Relaxed structures: P-3m1 MgBr2(0001) on P63mc ZnS(0001)A [4H polytype]

4 cells of MgBr2(0001) on 4 of ZnS(0001)A, with [1-210] along [11-20]; the film is strained by −0.7% and −0.7% in the plane and +0.9% along its normal. The learned potential PET-MAD placed the film on the substrate, for up to three pairs of terminations. DFT then relaxed up to 6 Å on each side of the interface, with the rest of the substrate held and the rest of the film rigid, and the same atoms of each slab alone.

The interface (24 Br, 12 Mg, 32 S and 32 Zn atoms), relaxed in r2SCAN+rVV10:
100
Lattice="7.5918 0 0 -3.7959 6.5747 0 0 0 56" pbc="T T F"
S 3.794 2.159 6.69
S -1.864 5.505 6.693
S 1.863 5.505 6.693
Zn 3.795 0.009 7.569
Zn 2.279 3.515 7.625
Zn 5.309 3.516 7.624
Zn 3.794 6.139 7.625
S -0.002 0.02 9.889
S 3.795 0.003 9.915
S -1.886 3.282 9.888
S 1.881 3.282 9.888
Zn 1.915 1.089 10.673
Zn 5.675 1.089 10.673
Zn -0.002 4.406 10.673
Zn 3.793 4.386 10.685
S 1.898 1.096 13.005
S 5.694 1.096 13.005
S 0 4.383 13.005
S 3.796 4.383 13.005
Zn 0 0 13.785
Zn 3.796 0 13.785
Zn -1.898 3.287 13.785
Zn 1.898 3.287 13.785
S 0 0 16.108
S 3.796 0 16.108
S -1.898 3.287 16.108
S 1.898 3.287 16.108
Zn 0 2.192 16.887
Zn 3.796 2.192 16.887
Zn -1.898 5.479 16.887
Zn 1.898 5.479 16.887
S 0 2.192 19.218
S 3.796 2.192 19.218
S -1.898 5.479 19.218
S 1.898 5.479 19.218
Zn 0 0 19.997
Zn 3.796 0 19.997
Zn -1.898 3.287 19.997
Zn 1.898 3.287 19.997
S 0 0 22.321
S 3.796 0 22.321
S -1.898 3.287 22.321
S 1.898 3.287 22.321
Zn 1.898 1.096 23.1
Zn 5.694 1.096 23.1
Zn 0 4.383 23.1
Zn 3.796 4.383 23.1
S 5.694 1.093 25.386
S 1.898 1.17 25.442
S 0.067 4.341 25.442
S 3.729 4.342 25.442
Zn -1.898 3.3 26.08
Zn -3.782 6.564 26.081
Zn -0.013 6.564 26.08
Zn 1.898 3.284 26.565
S -1.896 3.285 28.385
S -3.789 6.566 28.385
S -0.002 6.566 28.385
Zn -1.895 5.472 28.635
S 1.899 3.281 29.034
Zn -0.221 2.056 29.49
Zn 4.021 2.056 29.49
Zn 1.9 5.73 29.49
S 5.695 1.089 30.899
Br 0.021 2.197 33.691
Br 3.763 2.196 33.69
Br 1.891 5.438 33.69
Br -1.905 5.468 33.657
Mg 5.687 1.085 35.146
Mg 1.891 1.093 35.204
Mg 0 4.369 35.204
Mg 3.783 4.369 35.204
Br 1.891 3.277 36.735
Br 5.687 3.27 36.689
Br -0.001 6.567 36.689
Br 3.783 6.567 36.689
Br -0.015 2.176 39.966
Br 3.781 2.176 39.966
Br -1.913 5.463 39.966
Br 1.883 5.463 39.966
Mg 1.883 1.08 41.474
Mg 5.679 1.08 41.474
Mg -0.015 4.368 41.474
Mg 3.781 4.368 41.474
Br 1.883 3.272 42.982
Br 5.679 3.272 42.982
Br -0.015 6.559 42.982
Br 3.781 6.559 42.982
Br -0.013 2.172 46.289
Br 3.783 2.172 46.289
Br -1.911 5.459 46.289
Br 1.885 5.459 46.289
Mg 1.884 1.074 47.797
Mg 5.679 1.074 47.797
Mg -0.014 4.362 47.797
Mg 3.782 4.362 47.797
Br 1.884 3.269 49.312
Br 5.68 3.269 49.312
Br -0.014 6.556 49.312
Br 3.782 6.556 49.312

The strained slab of P-3m1 MgBr2(0001) alone (24 Br and 12 Mg atoms), relaxed in r2SCAN+rVV10:
36
Lattice="7.5918 0 0 -3.7959 6.5747 0 0 0 28.8" pbc="T T F"
Br 1.909 1.058 6.567
Br 5.705 1.058 6.567
Br 0.011 4.346 6.567
Br 3.807 4.346 6.567
Mg 1.908 3.251 8.081
Mg 5.704 3.251 8.081
Mg 0.01 6.538 8.081
Mg 3.806 6.538 8.081
Br 0.012 2.154 9.588
Br 3.807 2.154 9.588
Br -1.886 5.441 9.588
Br 1.91 5.441 9.588
Br 1.91 1.058 12.887
Br 5.706 1.058 12.887
Br 0.012 4.345 12.887
Br 3.808 4.345 12.887
Mg 1.91 3.25 14.395
Mg 5.706 3.25 14.395
Mg 0.012 6.537 14.395
Mg 3.808 6.537 14.395
Br 0.012 2.154 15.902
Br 3.808 2.154 15.902
Br -1.886 5.441 15.902
Br 1.91 5.441 15.902
Br 1.912 1.054 19.21
Br 5.708 1.054 19.21
Br 0.014 4.341 19.21
Br 3.81 4.341 19.21
Mg 1.911 3.244 20.718
Mg 5.706 3.244 20.718
Mg 0.013 6.531 20.718
Mg 3.809 6.531 20.718
Br 0.013 2.151 22.233
Br 3.809 2.151 22.233
Br -1.885 5.438 22.233
Br 1.911 5.438 22.233

The interface (24 Br, 12 Mg, 32 S and 32 Zn atoms), relaxed in r2SCAN+rVV10:
100
Lattice="7.5918 0 0 -3.7959 6.5747 0 0 0 56" pbc="T T F"
S -1.9 3.336 6.657
S -3.764 6.56 6.655
S -0.039 6.561 6.657
Zn -1.901 5.486 7.544
Zn -0.384 1.977 7.586
Zn 4.178 1.977 7.586
Zn 1.894 5.923 7.588
S 0.001 2.197 9.857
S 3.793 2.196 9.857
S -1.899 5.483 9.898
S 1.897 5.48 9.859
Zn -1.899 3.304 10.65
Zn 1.897 3.291 10.635
Zn -0.013 6.571 10.65
Zn -3.784 6.572 10.65
S 0 0 12.974
S 3.796 0 12.974
S -1.898 3.287 12.974
S 1.898 3.287 12.974
Zn 1.898 1.096 13.753
Zn 5.694 1.096 13.753
Zn 0 4.383 13.753
Zn 3.796 4.383 13.753
S 1.898 1.096 16.083
S 5.694 1.096 16.083
S 0 4.383 16.083
S 3.796 4.383 16.083
Zn 0 0 16.863
Zn 3.796 0 16.863
Zn -1.898 3.287 16.863
Zn 1.898 3.287 16.863
S 0 0 19.186
S 3.796 0 19.186
S -1.898 3.287 19.186
S 1.898 3.287 19.186
Zn 0 2.192 19.965
Zn 3.796 2.192 19.965
Zn -1.898 5.479 19.965
Zn 1.898 5.479 19.965
S 0 2.192 22.296
S 3.796 2.192 22.296
S -1.898 5.479 22.296
S 1.898 5.479 22.296
Zn 0 0 23.075
Zn 3.796 0 23.075
Zn -1.898 3.287 23.075
Zn 1.898 3.287 23.075
S 1.966 3.324 25.416
S 5.626 3.323 25.416
S 3.796 6.493 25.416
S 0 6.571 25.352
Zn 1.866 1.111 26.059
Zn 5.726 1.111 26.06
Zn 0 4.343 26.059
Zn 3.796 4.38 26.553
S 1.899 1.093 28.369
S 5.697 1.092 28.37
S 0.001 4.377 28.37
Zn 0.002 6.57 28.569
S 3.797 4.379 29.017
Zn 0.002 0.256 29.486
Zn -1.672 3.153 29.486
Zn 1.674 3.153 29.486
S 0.002 2.187 30.902
Br 3.807 4.359 33.649
Br 1.931 1.06 33.704
Br 5.682 1.059 33.706
Br 0.011 4.387 33.707
Mg 1.908 3.263 35.188
Mg 5.706 3.263 35.188
Mg 0.011 6.552 35.239
Mg 3.807 6.552 35.188
Br 0.011 2.167 36.7
Br 3.807 2.186 36.715
Br -1.902 5.446 36.715
Br 1.925 5.446 36.716
Br 1.91 1.064 39.985
Br 5.706 1.064 39.985
Br 0.012 4.351 39.985
Br 3.808 4.351 39.985
Mg 1.91 3.255 41.493
Mg 5.706 3.255 41.493
Mg 0.012 6.543 41.493
Mg 3.808 6.543 41.493
Br 0.012 2.159 43.001
Br 3.808 2.159 43.001
Br -1.886 5.447 43.001
Br 1.91 5.447 43.001
Br 1.912 1.06 46.309
Br 5.708 1.06 46.309
Br 0.014 4.347 46.309
Br 3.81 4.347 46.309
Mg 1.911 3.249 47.817
Mg 5.707 3.249 47.817
Mg 0.013 6.537 47.817
Mg 3.809 6.537 47.817
Br 0.014 2.156 49.331
Br 3.809 2.156 49.331
Br -1.884 5.444 49.331
Br 1.912 5.444 49.331
